Relaxed point defects in CaO (Fm-3m)

Each is one defect in a periodic cell, named by the atoms that it adds and removes. Nearby atoms may have rearranged, and its site needn't be the most stable one. Unless it was free, the lattice is the bulk crystal's, which may come from another functional.

In in place of one Ca atom (Ca63InO64, atomic moments summing to 0.8 μB), relaxed in r2SCAN:
128
Lattice="-9.5892 0 9.5892 0 9.5892 9.5892 -9.5892 9.5892 0" pbc="T T T"
In 0 0 0.001
Ca -2.397 2.397 0
Ca -4.795 4.795 0
Ca -7.192 7.192 0
Ca -2.398 -0.001 2.397
Ca -4.795 2.397 2.397
O -2.395 2.395 2.395
Ca 0 2.398 2.397
Ca -7.192 4.794 2.397
O -4.795 4.794 2.398
Ca -2.397 4.795 2.397
Ca -9.59 7.192 2.397
O -7.194 7.194 2.396
Ca -4.794 7.192 2.397
Ca -7.192 9.589 2.398
O -9.589 9.589 2.456
Ca -4.795 0 4.794
Ca -7.192 2.397 4.793
O -4.795 2.398 4.794
Ca -2.397 2.397 4.795
Ca -9.589 4.794 4.794
O -7.192 4.795 4.794
Ca -4.795 4.795 4.794
O -2.398 4.795 4.794
Ca 0 4.794 4.794
Ca -11.986 7.192 4.795
O -9.589 7.189 4.796
Ca -7.192 7.192 4.795
O -4.794 7.192 4.794
Ca -2.397 7.192 4.794
O -11.989 9.589 4.796
Ca -9.589 9.589 4.812
O -7.189 9.589 4.796
Ca -4.795 9.589 4.794
O -9.589 11.989 4.797
Ca -7.192 11.986 4.795
Ca -7.192 0 7.192
Ca -9.589 2.397 7.192
O -7.194 2.396 7.193
Ca -4.794 2.397 7.192
Ca -11.986 4.795 7.192
O -9.589 4.796 7.189
Ca -7.192 4.795 7.192
O -4.795 4.795 7.191
Ca -2.397 4.794 7.192
Ca -14.383 7.192 7.192
O -11.986 7.192 7.192
Ca -9.589 7.191 7.191
O -7.193 7.192 7.192
Ca -4.795 7.192 7.192
O -2.396 7.194 7.194
Ca 0 7.192 7.192
O -14.382 9.589 7.189
Ca -11.987 9.589 7.191
O -9.589 9.589 7.195
Ca -7.191 9.589 7.191
O -4.796 9.589 7.189
Ca -2.397 9.589 7.192
O -11.986 11.986 7.192
Ca -9.589 11.987 7.191
O -7.192 11.986 7.192
Ca -4.795 11.986 7.192
O -9.589 14.382 7.189
Ca -7.192 14.383 7.192
Ca -7.192 2.397 9.589
O -9.589 2.457 9.589
O -11.989 4.796 9.589
Ca -9.589 4.812 9.589
O -7.189 4.796 9.589
Ca -4.795 4.795 9.589
O -14.382 7.189 9.589
Ca -11.987 7.191 9.589
O -9.589 7.195 9.589
Ca -7.191 7.191 9.589
O -4.796 7.189 9.589
Ca -2.397 7.192 9.589
O -16.722 9.59 9.59
Ca -14.366 9.589 9.589
O -11.983 9.589 9.589
Ca -9.589 9.589 9.589
O -7.195 9.589 9.589
Ca -4.812 9.589 9.589
O -2.457 9.589 9.589
O -14.382 11.989 9.589
Ca -11.987 11.987 9.589
O -9.589 11.983 9.589
Ca -7.191 11.987 9.589
O -4.797 11.989 9.589
O -11.989 14.382 9.589
Ca -9.589 14.366 9.589
O -7.189 14.382 9.589
O -9.59 16.722 9.59
O -9.589 4.797 11.989
Ca -7.192 4.796 11.986
O -11.986 7.192 11.986
Ca -9.589 7.191 11.987
O -7.193 7.193 11.986
Ca -4.796 7.192 11.986
O -14.382 9.589 11.989
Ca -11.987 9.589 11.987
O -9.589 9.589 11.983
Ca -7.191 9.589 11.987
O -4.797 9.589 11.989
O -16.783 11.985 11.985
Ca -14.383 11.986 11.986
O -11.986 11.986 11.986
Ca -9.589 11.987 11.987
O -7.192 11.986 11.986
O -14.384 14.384 11.987
Ca -11.986 14.383 11.986
O -9.589 14.382 11.989
O -11.985 16.782 11.985
O -9.589 7.189 14.382
Ca -7.192 7.192 14.383
O -11.989 9.589 14.382
Ca -9.589 9.589 14.366
O -7.189 9.589 14.382
O -14.384 11.987 14.384
Ca -11.986 11.986 14.383
O -9.589 11.989 14.382
O -16.781 14.384 14.384
Ca -14.384 14.384 14.384
O -11.987 14.384 14.384
O -14.384 16.781 14.384
O -9.589 9.59 16.72
O -11.985 11.985 16.783
O -14.384 14.384 16.781
O -16.783 16.783 16.783

In in place of one Ca atom (Ca26InO27, charge +1), loosely relaxed in HSE06:
54
Lattice="-7.1919 0 7.1919 0 7.1919 7.1919 -7.1919 7.1919 0" pbc="T T T"
O -7.19 7.19 2.275
Ca -4.791 2.4 2.396
O -2.391 2.394 2.388
O -4.797 4.8 2.387
Ca -2.397 4.795 2.398
O -4.799 2.392 4.795
Ca -2.401 2.4 4.787
O -7.19 4.798 4.792
Ca -4.79 4.791 4.786
O -2.39 4.799 4.798
O -9.582 7.192 4.792
Ca -7.188 7.192 4.81
O -4.794 7.191 4.794
O -7.192 9.586 4.794
O -7.191 2.278 7.188
Ca -4.787 2.4 7.187
O -9.582 4.799 7.189
Ca -7.187 4.815 7.186
O -4.795 4.796 7.186
Ca -2.4 4.789 7.189
O -12.105 7.189 7.188
Ca -9.569 7.194 7.185
O -7.191 7.193 7.188
Ca -4.813 7.188 7.188
O -2.275 7.193 7.186
O -9.583 9.585 7.187
Ca -7.191 9.571 7.187
O -4.796 9.583 7.187
O -7.188 12.107 7.187
Ca -7.19 2.401 9.589
O -7.189 4.796 9.579
Ca -11.979 7.192 9.59
O -9.583 7.195 9.578
Ca -7.19 7.189 9.568
O -4.796 7.192 9.581
Ca -2.401 7.194 9.588
O -11.99 9.584 9.579
Ca -9.591 9.595 9.587
O -7.191 9.583 9.58
Ca -11.981 11.984 9.586
O -9.58 11.994 9.581
Ca -7.188 11.978 9.588
Ca -7.19 4.792 11.976
Ca -9.59 7.191 11.974
Ca -4.787 7.191 11.978
Ca -11.983 9.592 11.979
O -9.583 9.584 11.986
Ca -7.191 9.594 11.977
O -11.99 11.991 11.986
Ca -9.591 11.984 11.981
O -7.189 7.193 12.1
In -7.189 7.193 14.378
Ca -9.591 9.594 14.379
Ca -11.979 11.981 14.378

In in place of one Ca atom (Ca26InO27, atomic moments summing to 0.9 μB), relaxed in HSE06:
54
Lattice="-7.1919 0 7.1919 0 7.1919 7.1919 -7.1919 7.1919 0" pbc="T T T"
O -2.395 2.397 2.379
O -4.792 4.794 2.379
O -7.189 7.191 2.426
O -4.794 2.396 4.778
Ca -2.394 2.396 4.778
O -7.188 4.795 4.778
Ca -4.793 4.796 4.778
O -2.393 4.796 4.778
O -9.587 7.192 4.777
Ca -7.19 7.192 4.781
O -4.793 7.191 4.777
O -7.191 9.589 4.777
O -7.188 2.444 7.174
Ca -4.788 2.402 7.175
O -9.587 4.795 7.174
Ca -7.191 4.799 7.174
O -4.793 4.795 7.174
Ca -2.4 4.79 7.174
O -11.939 7.193 7.174
Ca -9.583 7.191 7.174
O -7.19 7.192 7.173
Ca -4.797 7.193 7.174
O -2.441 7.19 7.174
O -9.586 9.588 7.174
Ca -7.189 9.584 7.174
O -4.793 9.589 7.175
O -7.191 11.94 7.175
Ca -7.191 2.4 9.574
Ca -9.584 4.797 9.569
O -7.188 4.794 9.571
Ca -4.793 4.795 9.57
Ca -11.981 7.19 9.575
O -9.587 7.193 9.571
Ca -7.189 7.192 9.566
O -4.792 7.19 9.571
Ca -2.398 7.193 9.575
O -11.986 9.587 9.572
Ca -9.587 9.589 9.57
O -7.191 9.589 9.57
Ca -4.795 9.586 9.57
O -9.585 11.988 9.571
Ca -7.189 11.983 9.575
O -7.19 7.192 11.919
Ca -7.189 4.792 11.966
Ca -9.59 7.192 11.965
Ca -4.79 7.192 11.965
Ca -11.987 9.587 11.971
O -9.587 9.589 11.97
Ca -7.19 9.592 11.965
O -11.984 11.987 11.97
Ca -9.584 11.989 11.97
In -7.19 7.192 14.367
Ca -9.589 9.591 14.366
Ca -11.983 11.984 14.366

In in place of one Ca atom (Ca26InO27, charge -1), relaxed in HSE06:
54
Lattice="-7.1919 0 7.1919 0 7.1919 7.1919 -7.1919 7.1919 0" pbc="T T T"
O -2.397 2.4 2.382
O -4.789 4.792 2.382
O -7.19 7.19 2.563
O -4.793 2.398 4.776
Ca -2.391 2.392 4.781
Ca -9.582 4.802 4.783
O -7.19 4.789 4.77
Ca -4.799 4.799 4.78
O -2.398 4.794 4.779
O -9.592 7.193 4.77
Ca -7.189 7.192 4.803
O -4.787 7.19 4.771
O -7.191 9.594 4.771
Ca -4.8 9.581 4.78
Ca -4.801 2.39 7.176
O -7.187 2.585 7.174
O -9.593 4.789 7.176
Ca -7.191 4.821 7.172
O -4.786 4.789 7.174
Ca -2.386 4.802 7.179
O -11.797 7.196 7.174
Ca -9.56 7.19 7.171
O -7.188 7.193 7.176
Ca -4.815 7.195 7.172
O -2.579 7.188 7.174
O -9.595 9.596 7.174
Ca -7.189 9.565 7.173
O -4.788 9.596 7.173
O -7.193 11.801 7.173
Ca -7.191 7.192 9.547
Ca -7.19 2.39 9.563
Ca -9.581 4.798 9.57
O -7.189 4.789 9.574
Ca -4.796 4.799 9.568
Ca -11.992 7.191 9.563
O -9.593 7.191 9.574
O -4.788 7.191 9.575
Ca -2.389 7.193 9.561
O -11.982 9.591 9.574
Ca -9.58 9.584 9.569
O -7.188 9.593 9.575
Ca -4.796 9.584 9.566
O -9.588 11.985 9.578
Ca -7.188 11.992 9.561
O -7.189 7.191 11.779
Ca -7.191 4.803 11.973
Ca -9.577 7.194 11.974
Ca -4.801 7.191 11.975
O -9.592 9.594 11.971
Ca -7.192 9.58 11.975
O -11.983 11.982 11.971
In -7.189 7.191 14.37
Ca -9.576 9.577 14.37
Ca -11.995 11.998 14.37

Bi in place of one Ca atom (BiCa26O27, charge +3), loosely relaxed in r2SCAN:
54
Lattice="-7.1919 0 7.1919 0 7.1919 7.1919 -7.1919 7.1919 0" pbc="T T T"
Bi -7.187 7.188 0.001
O -7.19 7.193 2.166
Ca -4.786 2.403 2.4
O -2.38 2.382 2.378
Ca -7.188 4.757 2.431
O -4.807 4.808 2.378
Ca -2.402 4.787 2.399
O -4.808 2.381 4.807
Ca -2.402 2.404 4.783
O -7.189 4.802 4.796
Ca -4.785 4.787 4.783
O -2.379 4.81 4.806
O -9.58 7.192 4.797
Ca -7.19 7.192 4.823
O -4.801 7.191 4.796
O -7.19 9.582 4.797
O -7.193 2.167 7.185
Ca -4.753 2.437 7.189
Ca -11.945 4.756 7.188
O -9.579 4.803 7.188
Ca -7.187 4.828 7.187
O -4.799 4.802 7.187
Ca -2.434 4.756 7.188
O -12.212 7.19 7.185
Ca -9.553 7.195 7.187
O -7.189 7.191 7.188
Ca -4.825 7.189 7.186
O -2.165 7.196 7.185
O -9.58 9.583 7.187
Ca -7.193 9.555 7.187
O -4.801 9.582 7.188
O -7.187 12.214 7.185
Ca -7.191 2.437 9.624
O -7.19 4.802 9.576
Ca -11.946 7.189 9.622
O -9.58 7.192 9.576
Ca -7.19 7.193 9.554
O -4.8 7.191 9.576
Ca -2.434 7.192 9.623
O -12 9.573 9.57
Ca -9.594 9.596 9.591
O -7.19 9.583 9.576
Ca -11.977 11.979 9.592
O -9.571 12.001 9.569
Ca -7.188 4.755 11.941
Ca -9.629 7.192 11.94
Ca -4.752 7.19 11.94
Ca -7.19 9.63 11.94
Ca -11.979 9.595 11.976
O -9.572 9.574 11.997
O -11.999 12.001 11.997
Ca -9.593 11.98 11.976
O -7.191 7.193 12.211
Ca -9.628 9.63 14.38

Bi in place of one Ca atom (BiCa63O64, charge +1), relaxed in r2SCAN:
128
Lattice="-9.5892 0 9.5892 0 9.5892 9.5892 -9.5892 9.5892 0" pbc="T T T"
Bi 0 0 0
Ca -2.423 2.423 0
Ca -4.795 4.795 -0.001
Ca -7.166 7.166 -0.001
Ca -2.424 0.001 2.422
Ca -4.797 2.4 2.399
O -2.389 2.389 2.388
Ca -0.001 2.424 2.422
Ca -7.19 4.793 2.398
O -4.795 4.795 2.396
Ca -2.4 4.797 2.399
Ca -9.589 7.166 2.422
O -7.201 7.201 2.387
Ca -4.793 7.19 2.399
O -9.59 9.589 2.396
Ca -7.166 9.589 2.422
Ca -4.795 0 4.794
Ca -7.19 2.399 4.792
O -4.795 2.397 4.794
Ca -2.4 2.4 4.796
Ca -9.589 4.795 4.794
O -7.193 4.795 4.793
Ca -4.795 4.795 4.794
O -2.397 4.795 4.794
Ca 0 4.795 4.794
O -9.589 7.194 4.789
Ca -7.189 7.19 4.795
O -4.794 7.193 4.794
Ca -2.399 7.19 4.792
O -11.985 9.59 4.789
Ca -9.589 9.59 4.814
O -7.194 9.589 4.789
Ca -4.794 9.59 4.794
O -9.59 11.985 4.789
Ca -7.166 0 7.166
Ca -9.589 2.423 7.166
O -7.201 2.388 7.199
Ca -4.793 2.399 7.189
O -9.589 4.791 7.193
Ca -7.19 4.796 7.189
O -4.794 4.795 7.192
Ca -2.399 4.793 7.189
O -11.989 7.189 7.189
Ca -9.589 7.193 7.192
O -7.189 7.19 7.188
Ca -4.796 7.19 7.189
O -2.388 7.201 7.2
Ca 0.001 7.166 7.166
O -14.388 9.589 7.192
Ca -11.986 9.589 7.192
O -9.589 9.59 7.186
Ca -7.193 9.59 7.192
O -4.79 9.59 7.193
Ca -2.423 9.59 7.166
O -11.989 11.989 7.189
Ca -9.589 11.986 7.192
O -7.189 11.989 7.188
O -9.589 14.388 7.193
O -9.589 2.398 9.589
Ca -7.166 2.423 9.588
O -11.985 4.79 9.589
Ca -9.59 4.816 9.588
O -7.194 4.79 9.588
Ca -4.795 4.795 9.589
O -14.389 7.193 9.588
Ca -11.986 7.192 9.589
O -9.59 7.188 9.589
Ca -7.193 7.193 9.589
O -4.791 7.194 9.588
Ca -2.423 7.167 9.589
O -16.781 9.59 9.588
Ca -14.363 9.589 9.589
O -11.991 9.589 9.588
Ca -9.589 9.59 9.588
O -7.188 9.59 9.589
Ca -4.816 9.59 9.588
O -2.398 9.589 9.589
O -14.388 11.985 9.589
Ca -11.985 11.986 9.589
O -9.589 11.991 9.589
Ca -7.192 11.986 9.588
O -4.79 11.986 9.589
O -11.984 14.388 9.589
Ca -9.589 14.363 9.588
O -7.193 14.389 9.588
O -9.59 16.781 9.588
O -9.59 4.79 11.984
Ca -7.19 4.797 11.988
O -11.989 7.19 11.988
Ca -9.589 7.193 11.986
O -7.189 7.19 11.988
Ca -4.796 7.19 11.988
O -14.388 9.589 11.984
Ca -11.986 9.59 11.985
O -9.589 9.589 11.99
Ca -7.193 9.59 11.986
O -4.79 9.59 11.984
O -16.791 11.978 11.977
Ca -14.382 11.989 11.988
O -11.989 11.989 11.989
Ca -9.589 11.986 11.985
O -7.189 11.989 11.988
O -14.384 14.384 11.985
Ca -11.989 14.382 11.988
O -9.589 14.388 11.984
O -11.977 16.791 11.977
O -9.589 7.194 14.388
O -11.985 9.59 14.388
Ca -9.589 9.589 14.362
O -7.193 9.589 14.388
Ca -16.779 11.988 14.385
O -14.384 11.986 14.383
Ca -11.989 11.989 14.382
O -9.59 11.985 14.388
O -16.782 14.384 14.383
Ca -14.384 14.384 14.383
O -11.986 14.384 14.384
Ca -16.779 16.779 14.381
O -14.384 16.782 14.383
Ca -11.988 16.78 14.385
O -9.588 9.589 16.779
Ca -14.386 11.989 16.778
O -11.978 11.978 16.79
Ca -16.779 14.382 16.778
O -14.384 14.384 16.782
Ca -11.989 14.386 16.779
O -16.789 16.79 16.789
Ca -14.382 16.779 16.778

Bi in place of one Ca atom (BiCa63O64, charge +2, atomic moments summing to 0.9 μB), relaxed in r2SCAN:
128
Lattice="-9.5892 0 9.5892 0 9.5892 9.5892 -9.5892 9.5892 0" pbc="T T T"
Bi 0 0 -0.001
Ca -2.438 2.438 0
Ca -4.795 4.794 0
Ca -7.152 7.151 0
O -9.589 9.589 2.301
Ca -2.438 0 2.438
Ca -4.8 2.403 2.403
O -2.386 2.386 2.386
Ca 0 2.438 2.437
Ca -7.186 4.789 2.403
O -4.795 4.795 2.392
Ca -2.403 4.8 2.403
Ca -9.589 7.152 2.437
O -7.203 7.203 2.385
Ca -4.789 7.186 2.403
Ca -7.152 9.589 2.437
Ca -4.795 0 4.794
Ca -7.186 2.403 4.789
O -4.795 2.392 4.795
Ca -2.403 2.403 4.8
Ca -9.589 4.795 4.794
O -7.197 4.794 4.794
Ca -4.795 4.794 4.794
O -2.393 4.795 4.795
Ca 0 4.794 4.794
O -9.589 7.202 4.786
Ca -7.186 7.186 4.8
O -4.795 7.197 4.795
Ca -2.403 7.186 4.789
O -11.976 9.589 4.786
Ca -9.59 9.589 4.835
O -7.202 9.589 4.786
Ca -4.795 9.589 4.794
O -9.589 11.976 4.786
Ca -7.152 0 7.152
Ca -9.589 2.437 7.152
O -7.203 2.385 7.203
Ca -4.789 2.403 7.186
O -9.589 4.786 7.202
Ca -7.186 4.8 7.186
O -4.795 4.794 7.196
Ca -2.403 4.789 7.186
O -11.986 7.193 7.193
Ca -9.589 7.193 7.193
O -7.193 7.193 7.193
Ca -4.801 7.186 7.186
O -2.386 7.203 7.203
Ca 0 7.152 7.152
O -14.392 9.589 7.202
Ca -11.986 9.589 7.193
O -9.589 9.589 7.186
Ca -7.193 9.589 7.193
O -4.786 9.589 7.202
Ca -2.437 9.589 7.152
O -11.986 11.985 7.193
Ca -9.589 11.986 7.193
O -7.193 11.986 7.193
O -9.589 14.392 7.202
O -9.59 2.302 9.589
Ca -7.152 2.437 9.589
O -11.976 4.786 9.589
Ca -9.589 4.835 9.589
O -7.202 4.786 9.589
Ca -4.795 4.794 9.589
O -14.392 7.203 9.589
Ca -11.985 7.193 9.589
O -9.589 7.186 9.589
Ca -7.193 7.193 9.589
O -4.786 7.202 9.589
Ca -2.437 7.152 9.589
O -16.877 9.589 9.589
Ca -14.343 9.589 9.589
O -11.992 9.589 9.59
Ca -9.589 9.589 9.589
O -7.186 9.589 9.589
Ca -4.835 9.589 9.589
O -2.302 9.59 9.589
O -14.393 11.976 9.589
Ca -11.986 11.986 9.589
O -9.589 11.992 9.589
Ca -7.193 11.986 9.589
O -4.786 11.976 9.589
Ca -9.589 14.343 9.589
O -11.976 14.392 9.589
O -7.202 14.392 9.589
O -9.589 16.877 9.589
O -9.589 4.786 11.976
O -11.986 7.193 11.985
Ca -9.589 7.193 11.986
O -7.193 7.193 11.985
O -14.393 9.589 11.976
Ca -11.986 9.589 11.986
O -9.59 9.589 11.992
Ca -7.193 9.589 11.986
O -4.786 9.589 11.976
O -16.793 11.975 11.975
Ca -14.378 11.992 11.992
O -11.986 11.985 11.985
Ca -9.589 11.986 11.986
O -7.193 11.985 11.985
Ca -16.776 14.39 11.992
O -14.384 14.384 11.982
Ca -11.992 14.378 11.992
O -9.589 14.392 11.976
Ca -14.39 16.776 11.992
O -11.975 16.793 11.975
Ca -9.589 9.589 14.343
O -9.589 7.203 14.393
O -11.976 9.589 14.392
O -7.203 9.589 14.392
Ca -16.776 11.992 14.389
O -14.384 11.982 14.384
Ca -11.992 11.992 14.377
O -9.589 11.976 14.392
O -16.786 14.384 14.384
Ca -14.384 14.384 14.384
O -11.982 14.384 14.384
Ca -16.776 16.775 14.378
O -14.384 16.786 14.384
Ca -11.992 16.776 14.389
Ca -14.39 11.992 16.776
O -11.975 11.975 16.793
Ca -16.776 14.378 16.776
O -14.384 14.384 16.786
Ca -11.992 14.39 16.776
O -16.793 16.793 16.792
Ca -14.378 16.775 16.776
O -9.589 9.589 16.876

Bi in place of one Ca atom (BiCa26O27, charge +3), loosely relaxed in HSE06:
54
Lattice="-7.1919 0 7.1919 0 7.1919 7.1919 -7.1919 7.1919 0" pbc="T T T"
Bi -7.186 7.187 0.004
O -7.19 7.193 2.147
Ca -4.785 2.404 2.4
O -2.38 2.382 2.377
O -4.807 4.809 2.378
Ca -2.402 4.787 2.4
O -4.808 2.381 4.806
Ca -2.403 2.405 4.781
O -7.189 4.803 4.798
Ca -4.784 4.787 4.782
O -2.379 4.81 4.806
O -9.579 7.192 4.798
Ca -7.19 7.192 4.835
O -4.801 7.191 4.798
O -7.19 9.581 4.798
O -7.193 2.144 7.185
Ca -4.754 2.436 7.188
O -9.578 4.804 7.187
Ca -7.188 4.837 7.186
O -4.801 4.803 7.187
Ca -2.434 4.756 7.188
O -12.233 7.191 7.185
Ca -9.543 7.195 7.187
O -7.189 7.19 7.189
Ca -4.835 7.19 7.186
O -2.143 7.195 7.185
Ca -7.193 9.544 7.186
O -9.579 9.581 7.187
O -4.802 9.58 7.187
O -7.188 12.235 7.185
Ca -7.19 7.193 9.544
Ca -7.19 2.437 9.623
O -7.189 4.804 9.575
Ca -11.947 7.19 9.622
O -9.579 7.192 9.575
O -4.801 7.191 9.575
Ca -2.434 7.192 9.623
O -12 9.574 9.57
Ca -9.595 9.597 9.591
O -7.19 9.581 9.575
Ca -7.189 11.95 9.622
Ca -11.977 11.978 9.592
O -9.572 12.002 9.569
Ca -7.188 4.756 11.941
Ca -9.627 7.192 11.941
Ca -4.753 7.191 11.941
Ca -7.19 9.629 11.941
Ca -11.977 9.596 11.975
O -9.571 9.574 11.997
O -11.999 12.001 11.997
Ca -9.594 11.98 11.975
O -7.191 7.193 12.236
Ca -9.628 9.629 14.379
Ca -11.946 11.948 14.38

Bi in place of one Ca atom (BiCa26O27, charge +2, atomic moments summing to 0.9 μB), relaxed in HSE06:
54
Lattice="-7.1919 0 7.1919 0 7.1919 7.1919 -7.1919 7.1919 0" pbc="T T T"
O -7.19 7.192 2.268
O -2.385 2.387 2.369
O -4.803 4.805 2.369
O -4.802 2.388 4.787
Ca -2.399 2.401 4.771
O -7.19 4.797 4.781
Ca -4.789 4.791 4.772
O -2.386 4.804 4.787
O -9.583 7.192 4.781
Ca -7.189 7.192 4.802
O -4.795 7.192 4.78
O -7.19 9.586 4.781
O -7.192 2.285 7.175
Ca -4.763 2.426 7.174
O -9.581 4.8 7.174
Ca -7.186 4.822 7.174
O -4.794 4.796 7.174
Ca -2.424 4.765 7.174
O -12.096 7.19 7.174
Ca -9.56 7.195 7.175
O -7.19 7.192 7.173
Ca -4.82 7.188 7.174
O -2.283 7.194 7.175
O -9.586 9.588 7.173
Ca -7.193 9.562 7.175
O -4.798 9.583 7.175
O -7.188 12.098 7.174
Ca -7.19 7.192 9.544
Ca -7.189 2.428 9.603
Ca -9.591 4.79 9.576
O -7.19 4.798 9.568
Ca -4.789 4.791 9.575
Ca -11.954 7.192 9.602
O -9.584 7.191 9.569
O -4.796 7.192 9.568
Ca -2.426 7.191 9.604
O -11.994 9.58 9.562
Ca -9.59 9.592 9.575
O -7.189 9.586 9.568
Ca -4.788 9.593 9.576
O -9.578 11.996 9.562
Ca -7.19 11.956 9.603
Ca -7.19 4.764 11.938
Ca -9.617 7.191 11.939
Ca -4.762 7.192 11.938
Ca -7.189 9.619 11.939
Ca -11.98 9.594 11.966
O -9.576 9.578 11.978
O -11.995 11.997 11.978
Ca -9.592 11.982 11.966
O -7.189 7.191 12.077
Bi -7.19 7.192 14.363
Ca -9.62 9.621 14.365
Ca -11.952 11.954 14.365

Bi in place of one Ca atom (BiCa26O27, charge +1), relaxed in HSE06:
54
Lattice="-7.1919 0 7.1919 0 7.1919 7.1919 -7.1919 7.1919 0" pbc="T T T"
O -2.39 2.391 2.375
O -4.798 4.8 2.373
O -7.19 7.192 2.373
O -4.798 2.392 4.78
Ca -2.396 2.398 4.777
O -7.189 4.795 4.777
Ca -4.791 4.793 4.775
O -2.389 4.8 4.781
O -9.587 7.191 4.776
Ca -7.19 7.192 4.793
O -4.793 7.192 4.778
O -7.19 9.589 4.777
O -7.185 2.391 7.174
Ca -4.769 2.42 7.173
O -9.589 4.794 7.174
Ca -7.191 4.81 7.174
O -4.793 4.795 7.174
Ca -2.419 4.772 7.174
O -11.991 7.196 7.175
Ca -9.57 7.191 7.173
O -7.189 7.192 7.173
Ca -4.809 7.193 7.175
O -2.388 7.187 7.174
O -9.587 9.589 7.175
Ca -7.189 9.572 7.174
O -4.792 9.59 7.173
O -7.195 11.993 7.175
Ca -7.19 2.419 9.593
Ca -9.588 4.793 9.572
O -7.189 4.794 9.571
Ca -4.79 4.793 9.573
Ca -11.962 7.192 9.594
O -9.587 7.192 9.57
Ca -7.19 7.192 9.555
O -4.792 7.191 9.572
Ca -2.417 7.192 9.593
O -11.99 9.584 9.567
Ca -9.589 9.591 9.574
O -7.19 9.589 9.571
Ca -4.792 9.59 9.572
O -9.581 11.992 9.567
Ca -7.19 11.964 9.594
Ca -7.19 4.773 11.947
Ca -9.609 7.191 11.946
Ca -4.771 7.192 11.948
Ca -7.189 9.611 11.947
O -7.19 7.192 11.974
Ca -11.983 9.59 11.966
O -9.581 9.583 11.977
O -11.99 11.992 11.976
Ca -9.588 11.985 11.967
Bi -7.19 7.192 14.368
Ca -9.607 9.609 14.368
Ca -11.964 11.966 14.366

Sc in place of one Ca atom (Ca26O27Sc, atomic moments summing to 0.5 μB), relaxed in r2SCAN:
54
Lattice="-7.1919 0 7.1919 0 7.1919 7.1919 -7.1919 7.1919 0" pbc="T T T"
O -7.181 7.191 2.261
Ca -4.783 2.398 2.395
O -2.385 2.401 2.39
Ca -7.183 4.802 2.387
O -4.788 4.797 2.39
Ca -9.569 7.194 2.382
Ca -4.796 0.001 4.794
Ca -7.182 2.391 4.79
O -4.787 2.399 4.793
Ca -2.391 2.398 4.785
Ca -9.582 4.798 4.785
O -7.179 4.799 4.795
Ca -4.78 4.797 4.786
O -2.384 4.796 4.792
O -9.576 7.195 4.794
Ca -7.183 7.194 4.782
O -4.79 7.192 4.791
O -7.184 9.589 4.796
Sc -7.183 0.005 7.185
O -7.181 2.22 7.185
Ca -9.576 2.39 7.185
Ca -11.979 4.803 7.186
O -9.572 4.796 7.186
Ca -7.184 4.811 7.185
O -4.793 4.796 7.186
Ca -2.385 4.804 7.186
O -12.102 7.191 7.183
Ca -9.584 7.192 7.186
O -7.181 7.195 7.186
Ca -4.781 7.193 7.183
O -2.253 7.195 7.186
Ca -11.979 9.582 7.186
O -9.571 9.589 7.186
Ca -7.181 9.582 7.185
O -4.792 9.589 7.186
O -7.18 12.17 7.184
Ca -9.584 4.799 9.586
O -7.181 4.797 9.574
Ca -11.986 7.195 9.572
O -9.574 7.196 9.578
Ca -7.181 7.191 9.589
O -4.788 7.193 9.575
Ca -14.375 9.581 9.58
O -11.98 9.592 9.578
Ca -9.585 9.591 9.586
O -7.186 9.586 9.575
Ca -11.974 11.99 9.587
O -9.578 11.988 9.579
Ca -7.181 4.804 11.981
Ca -9.571 7.193 11.989
Ca -11.974 9.589 11.977
O -9.576 9.591 11.981
O -11.979 11.988 11.982
O -7.183 7.194 12.107
